Relaxed structures: Ti3TaGa2N2

In Ti3TaGa2N2, every Ta atom was replaced by V, Nb or Sb. Each began in the structure of Ti3TaGa2N2, and the atoms and the lattice relaxed within its symmetry.

Ti3TaGa2N2 (P3m1), relaxed in SG4 (VASP):
{"group": "P3m1", "cell": {"a": 2.987, "c": 13.369}, "sites": [["Ga", "1a", 0, 0, 0.6553], ["Ga", "1b", "1/3", "2/3", 0.1626], ["N", "1c", "2/3", "1/3", 0.4092], ["N", "1c", "2/3", "1/3", 0.9182], ["Ta", "1b", "1/3", "2/3", 0.8212], ["Ti", "1a", 0, 0, 0.0017], ["Ti", "1a", 0, 0, 0.3241], ["Ti", "1b", "1/3", "2/3", 0.4951]]}

Ti3TaGa2N2 (P3m1), relaxed in r2SCAN+SOC (our DFT code):
{"group": "P3m1", "cell": {"a": 3.0, "c": 13.439}, "sites": [["Ga", "1a", 0, 0, 0.6553], ["Ga", "1b", "1/3", "2/3", 0.1627], ["N", "1c", "2/3", "1/3", 0.4091], ["N", "1c", "2/3", "1/3", 0.9185], ["Ta", "1b", "1/3", "2/3", 0.8202], ["Ti", "1a", 0, 0, 0.0025], ["Ti", "1a", 0, 0, 0.3236], ["Ti", "1b", "1/3", "2/3", 0.4955]]}

Ti3VGa2N2 (P3m1), relaxed in PBEsol (our DFT code):
{"group": "P3m1", "cell": {"a": 2.952, "c": 13.057}, "sites": [["Ga", "1a", 0, 0, 0.6668], ["Ga", "1b", "1/3", "2/3", 0.1586], ["N", "1c", "2/3", "1/3", 0.4123], ["N", "1c", "2/3", "1/3", 0.9064], ["Ti", "1a", 0, 0, 0.3243], ["Ti", "1a", 0, 0, 0.9927], ["Ti", "1b", "1/3", "2/3", 0.501], ["V", "1b", "1/3", "2/3", 0.8253]]}

Ti3VGa2N2 (P3m1), relaxed in SG4 (VASP):
{"group": "P3m1", "cell": {"a": 2.95, "c": 13.086}, "sites": [["Ga", "1a", 0, 0, 0.6667], ["Ga", "1b", "1/3", "2/3", 0.1587], ["N", "1c", "2/3", "1/3", 0.4123], ["N", "1c", "2/3", "1/3", 0.9065], ["Ti", "1a", 0, 0, 0.3244], ["Ti", "1a", 0, 0, 0.9927], ["Ti", "1b", "1/3", "2/3", 0.5009], ["V", "1b", "1/3", "2/3", 0.8252]]}

Ti3VGa2N2 (P3m1), relaxed in r2SCAN+SOC (our DFT code):
{"group": "P3m1", "cell": {"a": 2.97, "c": 13.127}, "sites": [["Ga", "1a", 0, 0, 0.6668], ["Ga", "1b", "1/3", "2/3", 0.1586], ["N", "1c", "2/3", "1/3", 0.4122], ["N", "1c", "2/3", "1/3", 0.9068], ["Ti", "1a", 0, 0, 0.3239], ["Ti", "1a", 0, 0, 0.993], ["Ti", "1b", "1/3", "2/3", 0.5013], ["V", "1b", "1/3", "2/3", 0.8248]]}

Ti3NbGa2N2 (P3m1), relaxed in PBEsol (our DFT code):
{"group": "P3m1", "cell": {"a": 2.997, "c": 13.319}, "sites": [["Ga", "1a", 0, 0, 0.6556], ["Ga", "1b", "1/3", "2/3", 0.1623], ["N", "1c", "2/3", "1/3", 0.4089], ["N", "1c", "2/3", "1/3", 0.9195], ["Nb", "1b", "1/3", "2/3", 0.822], ["Ti", "1a", 0, 0, 0.0009], ["Ti", "1a", 0, 0, 0.3238], ["Ti", "1b", "1/3", "2/3", 0.4945]]}

Ti3NbGa2N2 (P3m1), relaxed in SG4 (VASP):
{"group": "P3m1", "cell": {"a": 2.994, "c": 13.343}, "sites": [["Ga", "1a", 0, 0, 0.6557], ["Ga", "1b", "1/3", "2/3", 0.1623], ["N", "1c", "2/3", "1/3", 0.4089], ["N", "1c", "2/3", "1/3", 0.9192], ["Nb", "1b", "1/3", "2/3", 0.8222], ["Ti", "1a", 0, 0, 0.0008], ["Ti", "1a", 0, 0, 0.3237], ["Ti", "1b", "1/3", "2/3", 0.4946]]}

Ti3NbGa2N2 (P3m1), relaxed in r2SCAN+SOC (our DFT code):
{"group": "P3m1", "cell": {"a": 3.01, "c": 13.428}, "sites": [["Ga", "1a", 0, 0, 0.6552], ["Ga", "1b", "1/3", "2/3", 0.1625], ["N", "1c", "2/3", "1/3", 0.4086], ["N", "1c", "2/3", "1/3", 0.9204], ["Nb", "1b", "1/3", "2/3", 0.8209], ["Ti", "1a", 0, 0, 0.002], ["Ti", "1a", 0, 0, 0.3232], ["Ti", "1b", "1/3", "2/3", 0.4947]]}

Ti3SbGa2N2 (P3m1), unstable to distortion according to a learned potential, relaxed in PBEsol (our DFT code):
{"group": "P3m1", "cell": {"a": 3.066, "c": 14.79}, "sites": [["Ga", "1a", 0, 0, 0.6166], ["Ga", "1b", "1/3", "2/3", 0.1807], ["N", "1c", "2/3", "1/3", 0.4001], ["N", "1c", "2/3", "1/3", 0.9813], ["Sb", "1b", "1/3", "2/3", 0.7814], ["Ti", "1a", 0, 0, 0.028], ["Ti", "1a", 0, 0, 0.3253], ["Ti", "1b", "1/3", "2/3", 0.4739]]}

Ti3SbGa2N2 (P3m1), unstable to distortion according to a learned potential, relaxed in SG4 (VASP):
{"group": "P3m1", "cell": {"a": 3.058, "c": 14.75}, "sites": [["Ga", "1a", 0, 0, 0.6187], ["Ga", "1b", "1/3", "2/3", 0.1795], ["N", "1c", "2/3", "1/3", 0.4004], ["N", "1c", "2/3", "1/3", 0.9783], ["Sb", "1b", "1/3", "2/3", 0.7842], ["Ti", "1a", 0, 0, 0.0263], ["Ti", "1a", 0, 0, 0.3249], ["Ti", "1b", "1/3", "2/3", 0.4752]]}

Ti3SbGa2N2 (P3m1), unstable to distortion according to a learned potential, relaxed in r2SCAN+SOC (our DFT code):
{"group": "P3m1", "cell": {"a": 3.093, "c": 15.075}, "sites": [["Ga", "1a", 0, 0, 0.6125], ["Ga", "1b", "1/3", "2/3", 0.1835], ["N", "1c", "2/3", "1/3", 0.3999], ["N", "1c", "2/3", "1/3", 0.9881], ["Sb", "1b", "1/3", "2/3", 0.7732], ["Ti", "1a", 0, 0, 0.032], ["Ti", "1a", 0, 0, 0.3258], ["Ti", "1b", "1/3", "2/3", 0.4725]]}

Ti3SbGa2N2 (P3m1), unstable to distortion according to a learned potential, relaxed in HSE06 (our DFT code):
{"group": "P3m1", "cell": {"a": 3.089, "c": 15.091}, "sites": [["Ga", "1a", 0, 0, 0.6122], ["Ga", "1b", "1/3", "2/3", 0.1845], ["N", "1c", "2/3", "1/3", 0.4003], ["N", "1c", "2/3", "1/3", 0.9898], ["Sb", "1b", "1/3", "2/3", 0.7697], ["Ti", "1a", 0, 0, 0.0321], ["Ti", "1a", 0, 0, 0.3277], ["Ti", "1b", "1/3", "2/3", 0.4712]]}
